Relaxed structures from a DFT study of a Si dangling bond (backed by two Ge and one O) near the interface of HfO2/SiO2 on Si0.75Ge0.25(001) strained to Si

They can include metastable forms and reference structures, such as a clean host or a free molecule. Learned potentials proposed many of the starting structures, and made any amorphous part.

A reaction's end (Ge22H5Hf33O130Si100, net moment 1 μB), relaxed in r2SCAN:
290
Lattice="10.8885 0 0 0 10.8885 0 1.0626 -0.3853 38.1647" pbc="T T T"
O 2.835 2.768 0.081
O 8.308 8.133 0.13
Si 4.045 3.86 0.224
Si 9.473 9.268 0.204
Si 1.583 1.756 0.329
Si 1.989 7.053 0.302
Si 4.074 9.405 0.28
Si 7.202 6.979 0.403
Si 7.499 1.801 0.489
Si 9.136 3.573 0.49
Ge 2.811 0.067 1.548
Si 0.235 8.134 1.505
Si 8.511 0.05 1.637
Si 5.672 2.771 1.61
Si 3.067 5.502 1.641
Ge 5.586 8.177 1.634
Ge 8.296 5.389 1.738
Ge 0.059 2.757 1.769
Si 4.29 1.376 2.941
Ge 1.552 4.21 3.001
Si 9.8 6.787 2.968
Si 1.51 9.515 2.975
Ge 7.016 9.615 2.97
Si 6.909 4.088 3.137
Si 4.328 6.799 3.116
Si 9.761 1.292 3.177
Si 5.608 0.04 4.375
Ge 2.926 2.735 4.361
Si 8.34 2.711 4.43
Si 0.197 5.506 4.438
Si 2.908 8.198 4.372
Ge 8.395 8.159 4.351
Si 5.645 5.467 4.519
Si 0.251 10.841 4.474
Si 1.582 1.365 5.806
Si 6.969 1.366 5.757
Si 4.251 4.102 5.791
Si 9.729 4.094 5.782
Si 7.034 6.829 5.826
Si 1.561 6.853 5.759
Si 4.28 9.547 5.771
Si 9.733 9.518 5.78
Ge 8.348 0.002 7.141
Ge 5.606 2.715 7.15
Si 2.96 0.041 7.169
Si 0.203 2.73 7.162
Ge 2.899 5.481 7.166
Si 8.404 5.471 7.174
Ge 11.063 8.146 7.174
Si 5.651 8.193 7.168
Si 9.73 1.369 8.53
Ge 6.993 4.119 8.544
Si 4.31 6.819 8.549
Ge 1.564 9.566 8.546
Si 4.287 1.368 8.591
Si 1.536 4.103 8.552
Si 9.717 6.797 8.603
Si 7.002 9.534 8.566
Si 5.684 0.025 9.938
Si 11.03 0.001 9.915
Si 2.941 2.791 9.905
Si 5.626 5.467 9.949
Si 8.354 8.181 9.947
Ge 8.352 2.699 9.953
Si 11.088 5.445 9.954
Ge 2.955 8.173 9.96
Si 1.546 1.394 11.138
Si 9.695 4.111 11.291
Si 1.555 6.803 11.332
Si 6.978 6.827 11.294
Si 4.366 9.559 11.294
Si 6.995 1.341 11.401
Si 4.303 4.111 11.362
Si 9.689 9.541 11.357
Ge 2.95 0.104 12.515
Ge 11.049 2.656 12.553
Si 2.969 5.53 12.709
Ge 8.326 5.471 12.701
Si 11.089 8.177 12.687
Si 8.329 -0.027 12.804
Si 5.653 2.728 12.768
Ge 5.674 8.187 12.755
Ge 1.556 4.068 13.893
Si 1.638 9.591 13.883
Si 4.28 1.327 14.084
Si 9.761 1.315 14.073
Si 9.737 6.845 14.085
Si 6.976 4.097 14.169
Si 4.229 6.906 14.193
Ge 7.027 9.519 14.357
Si 2.633 2.497 15.239
Si 10.912 5.207 15.241
Si 0.538 0.171 15.308
Si 8.704 2.963 15.33
Si 3.249 8.764 15.361
Si 5.046 10.412 15.409
Si 5.831 5.752 15.456
Si 8.246 7.827 15.634
O 1.562 1.37 15.751
O 9.81 4.097 15.808
O 7.055 6.744 15.895
H 0.793 5.818 16.346
O 3.062 3.298 16.585
O 8.169 2.187 16.667
O 11.178 10.238 16.714
H 5.285 -0.043 16.816
O 2.463 8.641 16.831
O 5.107 5.404 16.877
O 8.892 8.067 17.13
Si 1.265 9.355 17.687
Si 2.59 3.372 18.13
O 6.471 3.547 18.053
Si 7.854 2.71 18.167
O 1.065 3.966 18.239
O 10.027 5.899 18.167
Si 5.309 4.647 18.282
Si 9.779 7.488 18.369
O 11.211 8.241 18.388
O 2.681 1.892 18.749
O 9.223 3.456 18.66
O 3.823 4.212 18.801
Si 10.499 4.479 18.815
O 1.952 10.257 18.842
O 7.443 1.493 19.124
O 5.944 5.573 19.453
Si 2.06 0.749 19.688
O 8.996 7.729 19.798
O 0.559 1.272 20.051
O 6.662 10.064 20.143
Si 7.526 0.54 20.413
O 10.726 4.726 20.386
O 9.121 0.251 20.601
O 2.921 0.56 21.038
Si 6.384 5.182 20.965
Si 10.384 1.026 21.218
O 7.828 4.524 21.235
Si 9.192 7.984 21.391
Hf 5.995 8.793 21.473
O 5.281 4.149 21.595
O 6.381 6.654 21.672
O 10.363 8.946 21.747
O 7.068 1.208 21.804
O 3.248 5.747 21.823
Hf 9.712 4.456 21.992
O 4.144 8.221 22.041
O 10.025 2.41 22.062
O 9.318 6.573 22.244
O 7.853 8.566 22.219
O 2.848 3.131 22.324
O 1.545 7.687 22.31
Si 3.885 4.355 22.351
O 11.039 0.273 22.497
Si 3.009 7.175 22.529
O 5.387 10.27 22.735
Hf 3.143 1.024 22.948
O 11.288 4.805 23.306
Hf 0.689 9.224 23.285
O 2.58 9.945 23.449
Hf 7.577 6.629 23.496
Hf 6.574 0.842 23.693
O 4.898 1.949 23.741
O 1.586 1.804 23.894
O 3.836 4.589 24.009
O 6.466 4.999 23.979
Hf 10.43 1.531 24.119
O 8.855 4.855 24.111
O 8.404 1.973 24.165
O 3.342 7.196 24.204
O 5.875 7.606 24.201
Hf 1.841 3.819 24.333
Hf 4.434 9.184 24.285
O 11.457 7.818 24.819
Hf 10.425 6.022 24.895
O 10.63 10.591 24.892
O 8.725 7.443 24.95
O 6.217 10.138 25.048
Hf 5.035 5.913 25.143
O 3.713 0.327 25.214
Hf 7.497 3.597 25.172
O 10.995 3.064 25.418
O 1.376 5.47 25.626
O 6.575 1.662 25.703
Hf 4.537 2.19 25.877
O 2.712 3.001 26.059
O 5.582 4.001 26.09
Hf 2.152 7.307 26.167
O 3.711 8.762 26.186
O 6.695 6.262 26.485
O 3.756 6.014 26.667
O 8.598 9.756 26.683
O 9.785 5.984 26.769
Hf 6.815 -0.256 26.914
Hf 8.294 7.574 26.946
Hf 10.517 10.41 26.946
O 1.451 0.765 27.007
O 1.276 9.109 27.024
O 7.989 3.748 27.064
Hf 3.016 10.463 27.06
O 9.917 1.442 27.187
Hf 0.935 2.705 27.317
O 4.684 0.882 27.509
O 6.482 8.809 27.715
Hf 6.505 4.907 28.054
O 1.94 6.892 28.225
O 9.969 7.932 28.181
O 7.26 1.122 28.347
O 10.383 3.903 28.359
Hf 8.87 2.485 28.53
O 2.235 3.784 28.478
O 4.899 3.662 28.617
Hf 3.377 5.462 28.651
O 8.02 6.159 28.71
Hf 9.954 5.844 28.913
O 5.22 6.384 29.01
O 2.777 9.699 29.02
O 10.616 10.323 29.027
Hf 0.832 8.5 29.132
Hf 5.59 1.865 29.361
O 0.917 1.86 29.497
O 7.294 3.456 29.561
Hf 5.761 8.326 29.551
O 5.401 10.48 29.818
O 3.718 1.496 30.052
O 11.075 6.927 30.271
O 9.273 1.868 30.427
Hf 2.349 2.962 30.359
O 2.899 5.108 30.537
O 7.396 8.219 30.502
Hf 10.892 0.483 30.734
Hf 3.593 10.353 30.678
O 9.533 4.659 30.895
O 0.926 9.358 31.035
O 4.417 8.475 31.071
O 5.848 2.478 31.396
Hf 7.927 3.225 31.549
O 1.926 0.869 31.752
O 1.052 3.685 31.81
Si 10.574 4.501 32.113
Si 7.725 8.389 32.074
O 3.503 3.377 32.222
O 7.058 4.899 32.228
O 9.187 7.836 32.339
Hf 11.181 7.866 32.298
O 9.879 0.075 32.43
O 2.399 7.214 32.429
O 7.46 9.93 32.477
Hf 2.517 5.188 32.614
Si 4.824 2.583 32.666
O 7.806 1.688 32.784
O 11.234 5.81 32.779
O 3.157 9.828 32.838
O 6.52 7.56 32.875
O 4.242 1.099 33.032
Si 8.409 0.229 33.077
Si 2.721 0.469 33.138
O 4.718 5.948 33.106
Hf 4.064 7.967 33.145
O 9.749 3.58 33.209
Si 6.369 5.923 33.234
O 5.431 3.299 34.001
O 11.19 8.709 34.095
H 5.604 9.597 34.352
O 1.905 0.774 34.461
O 2.425 5.168 34.579
O 8.256 0.048 34.702
O 7.172 5.827 34.654
Si 9.966 3.426 34.871
H 5.167 9.326 34.903
O 3.388 7.586 34.986
O 11.492 2.878 35.213
O 8.773 2.495 35.408
O 9.623 4.904 35.414
O 9.24 7.46 35.393
O 3.476 2.526 35.48
Si 5.103 2.779 35.528
Si 10.743 8.12 35.521
Si 1.94 1.954 35.583
Si 8.474 6.049 35.611
Si 2.414 6.418 35.601
Si 7.796 1.225 35.709
O 6.181 1.544 35.661
O 11.794 6.945 35.883
O 5.439 3.773 36.781
O 10.809 9.194 36.771
O 1.843 1.264 37.046
O 2.833 5.854 37.072
O 7.861 5.97 37.114
O 8.119 0.761 37.212
H 10.698 3.626 37.338
O 4.006 7.917 38

A reaction's end (Ge22H5Hf33O130Si100, net moment 1 μB), relaxed in r2SCAN:
290
Lattice="10.8885 0 0 0 10.8885 0 1.0626 -0.3853 38.1647" pbc="T T T"
O 2.835 2.75 0.13
Si 4.041 3.848 0.199
O 8.304 8.122 0.195
Si 9.474 9.252 0.204
Si 4.056 9.36 0.235
Si 1.581 1.732 0.303
Si 1.974 7.016 0.267
Si 7.198 6.959 0.395
Si 7.507 1.788 0.458
Si 9.146 3.563 0.472
Ge 2.822 0.029 1.528
Si 0.243 8.116 1.508
Si 8.508 0.043 1.639
Si 5.678 2.758 1.596
Si 3.06 5.487 1.637
Ge 5.572 8.168 1.626
Ge 8.299 5.365 1.744
Ge 0.057 2.735 1.77
Si 4.289 1.355 2.913
Ge 1.551 4.192 2.985
Si 9.802 6.772 2.955
Si 1.515 9.506 2.966
Ge 7.007 9.6 2.955
Si 6.905 4.07 3.133
Si 4.322 6.792 3.102
Si 9.754 1.28 3.179
Si 5.603 0.028 4.376
Ge 2.928 2.715 4.358
Si 8.335 2.7 4.438
Si 0.19 5.484 4.442
Ge 8.393 8.145 4.352
Si 2.903 8.185 4.374
Si 5.64 5.458 4.511
Si 0.252 10.828 4.471
Si 6.966 1.35 5.755
Si 1.58 1.352 5.802
Si 4.251 4.089 5.781
Si 9.724 4.079 5.785
Si 1.557 6.835 5.753
Si 7.03 6.814 5.821
Si 4.276 9.534 5.768
Si 9.734 9.504 5.772
Ge 8.347 -0.015 7.147
Si 2.957 0.027 7.173
Si 0.203 2.717 7.167
Ge 5.603 2.703 7.156
Ge 2.897 5.463 7.17
Si 8.399 5.459 7.179
Ge 11.059 8.131 7.179
Si 5.649 8.181 7.171
Si 9.727 1.356 8.53
Ge 6.99 4.106 8.546
Si 4.309 6.805 8.547
Ge 1.56 9.552 8.545
Si 4.282 1.357 8.593
Si 1.533 4.089 8.557
Si 9.712 6.785 8.605
Si 6.999 9.518 8.569
Si 5.681 0.014 9.945
Si 11.027 -0.013 9.924
Si 2.938 2.778 9.915
Ge 8.349 2.685 9.965
Si 11.085 5.433 9.961
Si 5.622 5.455 9.959
Ge 2.953 8.16 9.967
Si 8.35 8.168 9.957
Si 1.542 1.38 11.144
Si 9.692 4.099 11.297
Si 1.552 6.792 11.335
Si 6.976 6.813 11.302
Si 4.364 9.546 11.296
Si 6.99 1.328 11.409
Si 4.299 4.099 11.37
Si 9.685 9.529 11.364
Ge 2.947 0.09 12.529
Ge 11.046 2.642 12.568
Si 2.965 5.52 12.719
Ge 8.32 5.455 12.72
Si 11.086 8.164 12.695
Si 8.325 -0.04 12.814
Si 5.652 2.718 12.78
Ge 5.673 8.176 12.768
Ge 1.551 4.061 13.899
Si 1.633 9.578 13.889
Si 4.276 1.318 14.093
Si 9.755 1.301 14.082
Si 9.735 6.833 14.092
Si 6.97 4.083 14.187
Si 4.223 6.899 14.2
Ge 7.024 9.508 14.366
Si 0.532 0.157 15.321
Si 2.628 2.494 15.256
Si 10.91 5.198 15.258
Si 8.698 2.944 15.354
Si 3.243 8.757 15.377
Si 5.045 10.407 15.421
Si 5.821 5.744 15.476
Si 8.248 7.817 15.65
O 1.554 1.361 15.74
O 9.807 4.083 15.799
O 7.055 6.735 15.883
H 0.796 5.809 16.356
O 3.05 3.298 16.59
O 8.173 2.164 16.682
O 11.177 10.224 16.716
H 5.291 -0.048 16.825
O 2.46 8.638 16.837
O 5.088 5.416 16.886
O 8.896 8.061 17.131
Si 1.264 9.351 17.71
O 6.475 3.561 18.002
Si 2.583 3.368 18.147
Si 7.846 2.71 18.183
O 1.06 3.968 18.237
O 10.023 5.892 18.154
Si 5.311 4.648 18.294
Si 9.777 7.479 18.386
O 11.212 8.227 18.385
O 9.222 3.455 18.649
O 2.673 1.883 18.742
O 3.825 4.204 18.8
Si 10.495 4.48 18.833
O 1.951 10.261 18.845
O 7.402 1.515 19.143
O 5.956 5.568 19.45
Si 2.058 0.75 19.711
O 8.99 7.731 19.796
O 11.445 1.274 20.054
O 6.652 10.071 20.149
Si 7.513 0.546 20.431
O 10.723 4.738 20.391
O 9.117 0.275 20.574
O 2.926 0.563 21.045
Si 6.395 5.195 20.977
Si 10.373 1.039 21.223
O 7.836 4.523 21.218
Si 9.193 7.999 21.396
Hf 5.988 8.81 21.505
O 5.282 4.167 21.591
O 6.402 6.672 21.66
O 10.377 8.956 21.715
O 7.071 1.206 21.823
O 3.241 5.755 21.813
Hf 9.711 4.467 22.017
O 4.131 8.223 21.965
O 10.021 2.426 22.055
O 9.316 6.586 22.236
O 7.865 8.589 22.226
O 2.862 3.134 22.32
O 1.541 7.696 22.301
Si 3.885 4.369 22.352
O 11.016 0.28 22.5
Si 3.01 7.191 22.51
O 5.366 10.29 22.753
Hf 3.156 1.033 22.969
O 11.294 4.817 23.303
Hf 0.687 9.232 23.282
O 2.577 9.949 23.444
Hf 7.587 6.659 23.509
Hf 6.576 0.85 23.723
O 4.905 1.967 23.754
O 1.586 1.811 23.886
O 3.835 4.613 24.003
O 6.472 5.026 23.961
Hf 10.431 1.541 24.137
O 8.86 4.869 24.103
O 8.405 1.987 24.163
O 3.354 7.229 24.183
O 5.875 7.64 24.172
Hf 1.844 3.829 24.34
Hf 4.423 9.212 24.313
O 11.46 7.827 24.812
Hf 10.429 6.031 24.91
O 10.633 10.598 24.885
O 8.737 7.458 24.956
Hf 5.039 5.934 25.133
O 6.213 10.151 25.068
O 3.709 0.336 25.208
Hf 7.49 3.613 25.168
O 11.003 3.083 25.416
O 1.388 5.484 25.621
O 6.579 1.678 25.711
Hf 4.542 2.202 25.898
O 2.718 3.014 26.057
O 5.579 4.019 26.065
Hf 2.153 7.321 26.171
O 3.713 8.777 26.199
O 6.701 6.27 26.465
O 3.763 6.037 26.653
O 8.596 9.769 26.683
O 9.8 5.997 26.777
Hf 6.805 -0.266 26.946
Hf 10.512 10.43 26.947
O 1.455 0.781 26.997
Hf 8.295 7.586 26.962
O 1.272 9.123 27.02
O 7.99 3.763 27.052
Hf 3.007 10.472 27.084
O 9.915 1.465 27.163
Hf 0.941 2.72 27.337
O 4.687 0.877 27.506
O 6.504 8.792 27.729
Hf 6.505 4.919 28.051
O 1.944 6.909 28.215
O 9.959 7.941 28.195
O 7.268 1.133 28.342
O 10.381 3.921 28.361
Hf 8.87 2.5 28.522
O 2.244 3.8 28.478
O 4.908 3.654 28.586
Hf 3.377 5.48 28.646
O 8.021 6.166 28.701
Hf 9.957 5.857 28.936
O 5.229 6.385 29.006
O 2.774 9.707 29.032
O 10.608 10.349 29.003
Hf 0.821 8.52 29.134
Hf 5.594 1.87 29.362
O 0.918 1.886 29.47
O 7.298 3.475 29.554
Hf 5.788 8.321 29.589
O 5.425 10.478 29.788
O 3.726 1.504 30.051
O 11.1 6.935 30.27
O 9.265 1.883 30.416
Hf 2.351 2.98 30.376
O 2.911 5.137 30.524
O 7.439 8.192 30.504
Hf 10.897 0.508 30.727
Hf 3.626 10.35 30.688
O 9.537 4.679 30.907
O 0.874 9.399 31.011
O 4.474 8.503 31.115
O 5.866 2.458 31.389
Hf 7.936 3.231 31.546
O 1.884 0.955 31.735
O 1.067 3.736 31.797
Si 10.592 4.537 32.121
Si 7.784 8.387 32.077
O 3.537 3.427 32.194
O 7.052 4.883 32.241
Hf 11.254 7.896 32.313
O 9.241 7.833 32.352
O 7.551 9.947 32.409
O 9.935 0.154 32.459
O 2.387 7.273 32.456
Si 4.813 2.574 32.638
Hf 2.566 5.292 32.602
O 3.014 9.829 32.734
O 7.826 1.709 32.806
O 11.232 5.841 32.8
O 6.589 7.553 32.877
O 4.199 1.1 32.981
Si 8.443 0.245 33.063
Si 2.679 0.469 33.099
O 4.738 5.991 33.145
O 9.772 3.596 33.217
Si 6.382 5.937 33.232
Hf 4.189 8.089 33.274
O 5.427 3.262 33.992
O 11.193 8.729 34.129
H 5.097 9.438 34.192
O 1.893 0.777 34.447
O 2.388 5.111 34.576
O 8.288 0.044 34.691
O 7.181 5.802 34.662
Si 9.974 3.425 34.864
O 3.355 7.531 35.023
O 11.49 2.872 35.247
O 8.79 2.493 35.431
O 9.632 4.893 35.446
O 9.233 7.457 35.434
O 3.483 2.498 35.513
Si 5.107 2.754 35.507
Si 10.744 8.102 35.522
Si 1.94 1.945 35.562
Si 8.478 6.036 35.602
Si 2.382 6.368 35.58
Si 7.811 1.213 35.683
O 6.202 1.548 35.694
O 11.768 6.914 35.915
O 5.423 3.76 36.776
O 10.807 9.175 36.794
O 1.837 1.254 37.043
O 2.783 5.79 37.078
O 7.863 5.952 37.122
O 8.135 0.736 37.201
H 5.769 9.544 37.197
H 10.736 3.649 37.346
O 4.006 7.862 37.981

A reaction's end (Ge22H5Hf33O130Si100, net moment 1 μB), relaxed in r2SCAN:
290
Lattice="10.8885 0 0 0 10.8885 0 1.0626 -0.3853 38.1647" pbc="T T T"
O 2.833 2.749 0.13
Si 4.04 3.847 0.199
O 8.303 8.122 0.195
Si 9.473 9.251 0.205
Si 4.056 9.36 0.235
Si 1.579 1.732 0.303
Si 1.974 7.017 0.267
Si 7.197 6.959 0.395
Si 7.506 1.788 0.457
Si 9.145 3.562 0.471
Ge 2.82 0.029 1.528
Si 0.243 8.116 1.508
Si 8.507 0.042 1.639
Si 5.677 2.757 1.596
Si 3.06 5.486 1.637
Ge 5.571 8.168 1.627
Ge 8.298 5.365 1.743
Ge 0.056 2.735 1.77
Si 4.288 1.355 2.913
Ge 1.55 4.191 2.985
Si 9.802 6.771 2.954
Si 1.513 9.505 2.966
Ge 7.006 9.6 2.955
Si 6.904 4.068 3.133
Si 4.321 6.791 3.102
Si 9.753 1.28 3.179
Si 5.602 0.027 4.376
Ge 2.927 2.714 4.358
Si 8.334 2.699 4.438
Si 0.189 5.483 4.441
Ge 8.392 8.145 4.352
Si 2.902 8.185 4.374
Si 5.639 5.457 4.511
Si 0.251 10.827 4.471
Si 6.965 1.349 5.755
Si 1.579 1.351 5.802
Si 4.25 4.088 5.781
Si 9.723 4.079 5.785
Si 1.556 6.834 5.753
Si 7.03 6.813 5.82
Si 4.275 9.533 5.768
Si 9.733 9.504 5.772
Ge 8.346 -0.016 7.148
Si 2.956 0.027 7.173
Si 0.202 2.716 7.167
Ge 5.602 2.702 7.156
Ge 2.896 5.462 7.171
Si 8.398 5.458 7.179
Ge 11.059 8.131 7.179
Si 5.648 8.18 7.171
Si 9.726 1.355 8.53
Ge 6.989 4.105 8.546
Si 4.308 6.804 8.547
Ge 1.56 9.552 8.545
Si 4.281 1.355 8.593
Si 1.532 4.088 8.557
Si 9.712 6.784 8.605
Si 6.998 9.518 8.569
Si 5.68 0.014 9.945
Si 11.026 -0.014 9.924
Si 2.937 2.778 9.915
Ge 8.349 2.684 9.965
Si 11.084 5.432 9.961
Si 5.622 5.454 9.959
Ge 2.952 8.159 9.967
Si 8.35 8.167 9.957
Si 1.542 1.379 11.143
Si 9.691 4.099 11.297
Si 1.551 6.791 11.335
Si 6.975 6.812 11.302
Si 4.363 9.545 11.296
Si 6.989 1.327 11.409
Si 4.299 4.098 11.37
Si 9.684 9.528 11.364
Ge 2.946 0.09 12.528
Ge 11.046 2.642 12.568
Si 2.965 5.52 12.718
Ge 8.32 5.454 12.72
Si 11.085 8.163 12.695
Si 8.324 -0.041 12.813
Si 5.651 2.717 12.78
Ge 5.672 8.176 12.768
Ge 1.551 4.061 13.899
Si 1.632 9.578 13.889
Si 4.275 1.317 14.092
Si 9.754 1.3 14.081
Si 9.734 6.832 14.092
Si 6.969 4.082 14.188
Si 4.222 6.899 14.2
Ge 7.023 9.508 14.366
Si 0.532 0.157 15.321
Si 2.628 2.494 15.256
Si 10.91 5.197 15.257
Si 8.698 2.943 15.354
Si 3.242 8.757 15.377
Si 5.044 10.406 15.421
Si 5.821 5.744 15.476
Si 8.248 7.817 15.65
O 1.554 1.361 15.74
O 9.807 4.082 15.798
O 7.054 6.734 15.883
H 0.796 5.808 16.355
O 3.051 3.299 16.59
O 8.174 2.163 16.683
O 11.177 10.225 16.717
H 5.289 -0.049 16.825
O 2.46 8.638 16.837
O 5.087 5.417 16.886
O 8.896 8.061 17.131
Si 1.263 9.352 17.71
O 6.479 3.565 18
Si 2.584 3.368 18.147
Si 7.847 2.712 18.183
O 1.061 3.969 18.238
O 10.023 5.893 18.154
Si 5.312 4.649 18.294
Si 9.776 7.479 18.386
O 11.211 8.229 18.385
O 9.224 3.456 18.649
O 2.673 1.883 18.742
O 3.827 4.203 18.8
Si 10.496 4.481 18.833
O 1.951 10.261 18.846
O 7.4 1.518 19.144
O 5.956 5.569 19.45
Si 2.059 0.751 19.712
O 8.989 7.731 19.796
O 0.557 1.275 20.055
O 6.653 10.072 20.149
Si 7.514 0.548 20.43
O 10.724 4.74 20.391
O 9.117 0.277 20.573
O 2.927 0.564 21.046
Si 6.395 5.197 20.977
Si 10.374 1.04 21.223
O 7.836 4.525 21.219
Si 9.193 7.999 21.396
Hf 5.989 8.811 21.505
O 5.283 4.168 21.591
O 6.402 6.674 21.661
O 10.378 8.957 21.714
O 7.072 1.207 21.823
O 3.243 5.756 21.814
Hf 9.712 4.468 22.017
O 4.133 8.225 21.972
O 10.022 2.427 22.055
O 9.316 6.587 22.237
O 7.866 8.591 22.226
O 2.863 3.135 22.32
O 1.542 7.696 22.301
Si 3.886 4.369 22.352
O 11.016 0.281 22.5
Si 3.01 7.192 22.512
O 5.367 10.292 22.752
Hf 3.156 1.034 22.97
O 11.295 4.818 23.303
Hf 0.687 9.233 23.282
O 2.577 9.95 23.445
Hf 7.587 6.659 23.509
Hf 6.576 0.851 23.723
O 4.905 1.969 23.754
O 1.586 1.812 23.886
O 3.835 4.614 24.004
O 6.472 5.027 23.962
Hf 10.431 1.542 24.138
O 8.861 4.87 24.103
O 8.405 1.988 24.163
O 3.354 7.228 24.185
O 5.876 7.64 24.174
Hf 1.845 3.83 24.341
Hf 4.423 9.212 24.311
O 11.46 7.827 24.812
Hf 10.429 6.031 24.91
O 10.633 10.598 24.884
O 8.737 7.458 24.956
Hf 5.039 5.934 25.135
O 6.213 10.151 25.067
O 3.71 0.337 25.207
Hf 7.49 3.613 25.169
O 11.003 3.084 25.416
O 1.388 5.485 25.621
O 6.58 1.679 25.711
Hf 4.542 2.202 25.898
O 2.718 3.014 26.057
O 5.579 4.019 26.066
Hf 2.154 7.322 26.171
O 3.713 8.778 26.198
O 6.702 6.27 26.465
O 3.764 6.037 26.654
O 8.596 9.769 26.683
O 9.801 5.997 26.777
Hf 6.805 -0.265 26.946
Hf 10.512 10.43 26.947
O 1.455 0.781 26.996
Hf 8.296 7.587 26.962
O 1.272 9.123 27.02
O 7.991 3.763 27.052
Hf 3.008 10.473 27.084
O 9.915 1.465 27.163
Hf 0.942 2.72 27.337
O 4.687 0.877 27.505
O 6.504 8.793 27.728
Hf 6.505 4.919 28.052
O 1.945 6.91 28.215
O 9.959 7.941 28.195
O 7.268 1.134 28.342
O 10.381 3.921 28.361
Hf 8.87 2.5 28.522
O 2.244 3.801 28.478
O 4.909 3.654 28.587
Hf 3.377 5.48 28.647
O 8.021 6.166 28.701
Hf 9.957 5.857 28.936
O 5.229 6.385 29.007
O 2.774 9.707 29.032
O 10.609 10.349 29.003
Hf 0.822 8.52 29.134
Hf 5.594 1.869 29.363
O 0.918 1.886 29.47
O 7.298 3.475 29.554
Hf 5.788 8.322 29.589
O 5.425 10.479 29.788
O 3.726 1.504 30.05
O 11.1 6.935 30.27
O 9.265 1.882 30.416
Hf 2.351 2.98 30.376
O 2.911 5.137 30.525
O 7.439 8.192 30.503
Hf 10.897 0.508 30.727
Hf 3.625 10.35 30.688
O 9.537 4.679 30.907
O 0.874 9.399 31.011
O 4.474 8.503 31.115
O 5.866 2.457 31.389
Hf 7.936 3.231 31.546
O 1.884 0.955 31.735
O 1.067 3.736 31.797
Si 10.592 4.536 32.121
Si 7.784 8.387 32.076
O 3.537 3.427 32.194
O 7.051 4.882 32.24
Hf 11.255 7.896 32.314
O 9.241 7.833 32.352
O 7.551 9.947 32.408
O 9.935 0.153 32.458
O 2.387 7.273 32.456
Si 4.813 2.574 32.638
Hf 2.566 5.292 32.603
O 3.013 9.829 32.735
O 7.826 1.709 32.806
O 11.232 5.841 32.8
O 6.59 7.552 32.877
O 4.198 1.1 32.982
Si 8.443 0.245 33.063
Si 2.679 0.469 33.099
O 4.738 5.991 33.145
O 9.771 3.596 33.217
Si 6.382 5.937 33.231
Hf 4.189 8.09 33.273
O 5.427 3.262 33.992
O 11.193 8.728 34.129
H 5.098 9.438 34.19
O 1.892 0.776 34.447
O 2.389 5.111 34.576
O 8.288 0.043 34.691
O 7.182 5.8 34.661
Si 9.973 3.424 34.863
O 3.355 7.532 35.023
O 11.489 2.872 35.247
O 8.79 2.492 35.431
O 9.631 4.892 35.447
O 9.233 7.457 35.434
O 3.483 2.497 35.513
Si 5.106 2.753 35.507
Si 10.744 8.101 35.522
Si 1.94 1.945 35.562
Si 8.478 6.036 35.602
Si 2.382 6.369 35.58
Si 7.81 1.212 35.683
O 6.202 1.548 35.693
O 11.768 6.913 35.915
O 5.423 3.759 36.776
O 10.806 9.174 36.794
O 1.836 1.253 37.043
O 2.783 5.79 37.078
O 7.862 5.952 37.122
O 8.134 0.735 37.201
H 5.769 9.546 37.199
H 10.736 3.647 37.346
O 4.006 7.862 37.981
